Relaxed crystal structures

YNi4P3 (P4/mmm), relaxed in r2SCAN:
{"group": "P4/mmm", "cell": {"a": 3.808, "c": 7.22}, "sites": [["Y", "1a", 0, 0, 0], ["Ni", "4i", 0, 0.5, 0.3236], ["P", "1b", 0, 0, 0.5], ["P", "2h", 0.5, 0.5, 0.1604]]}

MgNi4Ga3 (R-3m), relaxed in r2SCAN:
{"group": "R-3m", "cell": {"a": 4.107, "c": 20.145}, "sites": [["Mg", "3a", 0, 0, 0], ["Ni", "6c", 0, 0, 0.1293], ["Ni", "6c", 0, 0, 0.3817], ["Ga", "3b", 0, 0, 0.5], ["Ga", "6c", 0, 0, 0.2541]]}

MgNi4Ga3 (R-3m), relaxed in PBEsol:
{"group": "R-3m", "cell": {"a": 4.099, "c": 20.109}, "sites": [["Mg", "3a", 0, 0, 0], ["Ni", "6c", 0, 0, 0.1294], ["Ni", "6c", 0, 0, 0.3816], ["Ga", "3b", 0, 0, 0.5], ["Ga", "6c", 0, 0, 0.2541]]}

MgNi4Ga3 (Im-3m), relaxed in r2SCAN:
{"group": "Im-3m", "cell": {"a": 5.8}, "sites": [["Mg", "2a", 0, 0, 0], ["Ga", "6b", 0, 0.5, 0.5], ["Ni", "8c", 0.25, 0.25, 0.25]]}
